Relaxed structures: Fm-3m KF(100) on C2/m Ga2O3(100)

5 cells of KF(100) on 4 of Ga2O3(100), with [031] along [021]; the film is strained by +3.0% and −1.6% in the plane and +0.0% along its normal. The learned potential PET-MAD placed the film on the substrate, for up to three pairs of terminations. DFT then relaxed up to 6 Å on each side of the interface, with the rest of the substrate held and the rest of the film rigid, and the same atoms of each slab alone.

The interface (35 F, 64 Ga, 35 K and 96 O atoms), relaxed in r2SCAN+rVV10:
230
Lattice="6.0793 5.807 0 -6.0793 5.807 0 0 0 53.76" pbc="T T F"
O -4.56 4.522 6.689
O -1.52 4.522 6.689
O 1.52 4.522 6.689
O 4.559 4.522 6.689
O -4.562 7.026 6.67
O -1.522 7.026 6.67
O 1.518 7.026 6.67
O 4.557 7.026 6.67
Ga -3.042 5.777 6.947
Ga -0.002 5.777 6.947
Ga 3.038 5.777 6.947
Ga -0.002 11.584 6.947
Ga -1.52 2.866 7.548
Ga 1.519 2.866 7.548
Ga -1.52 8.673 7.548
Ga 1.519 8.673 7.548
O 0 2.854 8.61
O -3.04 8.661 8.61
O 0 8.661 8.61
O 3.039 8.661 8.61
O -3.04 5.8 8.838
O 0 5.8 8.838
O 3.04 5.8 8.838
O 0 11.607 8.838
Ga -4.559 5.769 9.853
Ga -1.52 5.769 9.853
Ga 1.52 5.769 9.853
Ga 4.559 5.769 9.853
Ga -3.042 2.958 10.559
Ga -0.002 2.958 10.559
Ga 3.038 2.958 10.559
Ga -0.002 8.765 10.559
O -1.522 4.153 10.694
O 1.518 4.153 10.694
O -1.522 9.96 10.694
O 1.518 9.96 10.694
O -1.521 1.573 10.763
O 1.519 1.573 10.763
O -1.521 7.38 10.763
O 1.519 7.38 10.763
O 0 2.749 12.582
O -3.04 8.556 12.582
O 0 8.556 12.582
O 3.04 8.556 12.582
O 0 0.141 12.67
O -3.04 5.948 12.67
O 0 5.948 12.67
O 3.04 5.948 12.67
Ga -4.559 7.16 12.75
Ga -1.52 7.16 12.75
Ga 1.52 7.16 12.75
Ga 4.559 7.16 12.75
Ga -3.04 4.341 13.558
Ga 0 4.341 13.558
Ga 3.04 4.341 13.558
Ga 0 10.148 13.558
O -1.52 4.299 14.597
O 1.52 4.299 14.597
O -1.52 10.106 14.597
O 1.52 10.106 14.597
O -1.52 1.485 14.681
O 1.52 1.485 14.681
O -1.52 7.292 14.681
O 1.52 7.292 14.681
Ga 0 1.442 15.719
Ga -3.04 7.249 15.719
Ga 0 7.249 15.719
Ga 3.04 7.249 15.719
Ga -4.559 4.431 16.527
Ga -1.52 4.431 16.527
Ga 1.52 4.431 16.527
Ga 4.559 4.431 16.527
O -3.04 5.643 16.607
O 0 5.643 16.607
O 3.04 5.643 16.607
O 0 11.45 16.607
O -3.04 3.035 16.695
O 0 3.035 16.695
O 3.04 3.035 16.695
O 0 8.842 16.695
O -1.52 4.206 18.524
O 1.52 4.206 18.524
O -1.52 10.013 18.524
O 1.52 10.013 18.524
O -1.52 1.599 18.612
O 1.52 1.599 18.612
O -1.52 7.405 18.612
O 1.52 7.405 18.612
Ga 0 2.811 18.692
Ga -3.04 8.618 18.692
Ga 0 8.618 18.692
Ga 3.04 8.618 18.692
Ga -4.559 5.799 19.499
Ga -1.52 5.799 19.499
Ga 1.52 5.799 19.499
Ga 4.559 5.799 19.499
O -3.04 5.756 20.538
O 0 5.756 20.538
O 3.04 5.756 20.538
O 0 11.563 20.538
O -3.04 2.943 20.622
O 0 2.943 20.622
O 3.04 2.943 20.622
O 0 8.749 20.622
Ga -1.52 2.9 21.661
Ga 1.52 2.9 21.661
Ga -1.52 8.707 21.661
Ga 1.52 8.707 21.661
Ga 0 0.081 22.468
Ga -3.04 5.888 22.468
Ga 0 5.888 22.468
Ga 3.04 5.888 22.468
O -4.559 7.1 22.548
O -1.52 7.1 22.548
O 1.52 7.1 22.548
O 4.559 7.1 22.548
O -4.559 4.492 22.636
O -1.52 4.492 22.636
O 1.52 4.492 22.636
O 4.559 4.492 22.636
O -3.034 5.64 24.438
O -0.011 3.068 24.528
O 3.032 3.099 24.49
O 0.015 5.667 24.459
O 3.032 5.691 24.487
O 0.012 8.881 24.541
O -0.016 11.472 24.459
O -3.028 3.041 24.585
Ga -1.517 4.26 24.648
Ga 1.51 4.287 24.645
Ga -1.522 10.094 24.626
Ga 1.534 10.06 24.628
Ga -3.041 7.278 25.287
Ga -0.06 1.464 25.399
Ga 0.062 7.267 25.402
Ga 3.042 7.258 25.525
O -4.553 7.234 26.315
O -1.528 7.248 26.313
O 4.577 7.226 26.533
O 1.506 7.255 26.532
O -4.534 4.382 26.559
O -1.492 4.383 26.591
O 1.496 4.379 26.588
O 4.533 4.385 26.557
Ga 0 10.175 27.544
Ga -3.02 4.351 27.616
Ga 3.021 4.382 27.617
Ga 0.002 4.367 27.682
Ga -4.539 7.231 28.169
Ga -1.538 7.294 28.166
O 0.092 0.137 28.527
O -3.014 6.01 28.5
Ga 4.59 7.214 28.538
Ga 1.49 7.315 28.537
O -3.062 8.521 28.476
O -0.092 8.587 28.504
O 0.077 2.709 28.56
O -0.074 6.016 28.576
O 3.009 5.959 28.592
O 3.071 8.57 28.573
F 4.691 7.01 30.504
F 1.381 7.54 30.5
K -0.025 10.167 30.921
K -2.475 3.429 31.149
K 2.414 5.288 31.148
K 1.234 2.143 31.234
K -1.31 6.572 31.23
F -0.03 4.362 31.491
F -3.847 5.573 31.461
F -2.288 8.955 31.455
F -2.499 3.151 33.846
F 2.441 5.575 33.844
K 1.173 7.852 33.844
F -0.03 10.17 33.821
F 1.147 2.037 33.9
K -3.686 5.532 33.936
F -1.206 6.69 33.898
K 4.848 6.682 33.851
K -2.452 9.002 33.933
K -0.03 4.363 33.961
K 1.187 2.042 36.526
K -2.46 3.203 36.526
F -0.028 4.365 36.526
F -3.676 5.526 36.526
K 2.403 5.526 36.526
K -1.244 6.688 36.526
F 4.835 6.688 36.526
F 1.187 7.849 36.526
F -2.46 9.01 36.526
K -0.028 10.172 36.526
F 1.187 2.042 39.163
F -2.46 3.203 39.163
K -0.028 4.365 39.163
K -3.676 5.526 39.163
F 2.403 5.526 39.163
F -1.244 6.688 39.163
K 4.835 6.688 39.163
K 1.187 7.849 39.163
K -2.46 9.01 39.163
F -0.028 10.172 39.163
K 1.187 2.042 41.801
K -2.46 3.203 41.801
F -0.028 4.365 41.801
F -3.676 5.526 41.801
K 2.403 5.526 41.801
K -1.244 6.688 41.801
F 4.835 6.688 41.801
F 1.187 7.849 41.801
F -2.46 9.01 41.801
K -0.028 10.172 41.801
K -0.019 4.373 44.44
K -3.666 5.534 44.44
K 4.845 6.695 44.44
K 1.197 7.857 44.44
K -2.45 9.018 44.44
F 1.186 2.045 44.451
F -2.461 3.207 44.451
F 2.402 5.529 44.451
F -1.245 6.691 44.451
F -0.029 10.175 44.451
K 1.187 2.041 47.08
K -2.46 3.202 47.08
F -0.03 4.363 47.057
F -3.677 5.524 47.057
K 2.403 5.525 47.08
K -1.244 6.687 47.08
F 4.834 6.685 47.057
F 1.186 7.847 47.057
F -2.461 9.008 47.057
K -0.029 10.171 47.08

The strained slab of Fm-3m KF(100) alone (35 F and 35 K atoms), relaxed in r2SCAN+rVV10:
70
Lattice="6.0793 5.807 0 -6.0793 5.807 0 0 0 30.24" pbc="T T F"
K 1.188 2.044 7.203
K -2.46 3.205 7.203
F -0.029 4.367 7.222
F -3.676 5.528 7.222
K 2.403 5.528 7.203
K -1.244 6.69 7.203
F 4.835 6.689 7.222
F 1.187 7.851 7.222
F -2.46 9.012 7.222
K -0.028 10.174 7.203
F 1.187 2.045 9.838
F -2.461 3.206 9.838
K -0.028 4.367 9.846
K -3.676 5.528 9.846
F 2.403 5.529 9.838
F -1.245 6.69 9.838
K 4.835 6.69 9.846
K 1.188 7.851 9.846
K -2.46 9.013 9.846
F -0.029 10.175 9.838
K 1.188 2.044 12.483
K -2.46 3.205 12.483
F -0.028 4.367 12.483
F -3.676 5.528 12.483
K 2.404 5.528 12.483
K -1.244 6.69 12.483
F 4.835 6.69 12.483
F 1.188 7.851 12.483
F -2.46 9.012 12.483
K -0.028 10.174 12.483
F 1.188 2.044 15.12
F -2.46 3.205 15.12
K -0.028 4.367 15.12
K -3.676 5.528 15.12
F 2.404 5.528 15.12
F -1.244 6.69 15.12
K 4.835 6.69 15.12
K 1.188 7.851 15.12
K -2.46 9.012 15.12
F -0.028 10.174 15.12
K 1.188 2.044 17.758
K -2.46 3.205 17.758
F -0.028 4.367 17.758
F -3.676 5.528 17.758
K 2.404 5.528 17.758
K -1.244 6.69 17.758
F 4.835 6.69 17.758
F 1.188 7.851 17.758
F -2.46 9.012 17.758
K -0.028 10.174 17.758
F 1.187 2.047 20.409
F -2.461 3.209 20.409
K -0.018 4.375 20.397
K -3.666 5.536 20.397
F 2.403 5.531 20.409
F -1.245 6.693 20.409
K 4.845 6.697 20.397
K 1.198 7.859 20.397
K -2.45 9.02 20.397
F -0.029 10.177 20.409
K 1.188 2.043 23.037
K -2.46 3.204 23.037
F -0.029 4.365 23.014
F -3.677 5.526 23.014
K 2.404 5.527 23.037
K -1.244 6.689 23.037
F 4.834 6.688 23.014
F 1.187 7.849 23.014
F -2.461 9.01 23.014
K -0.028 10.173 23.037
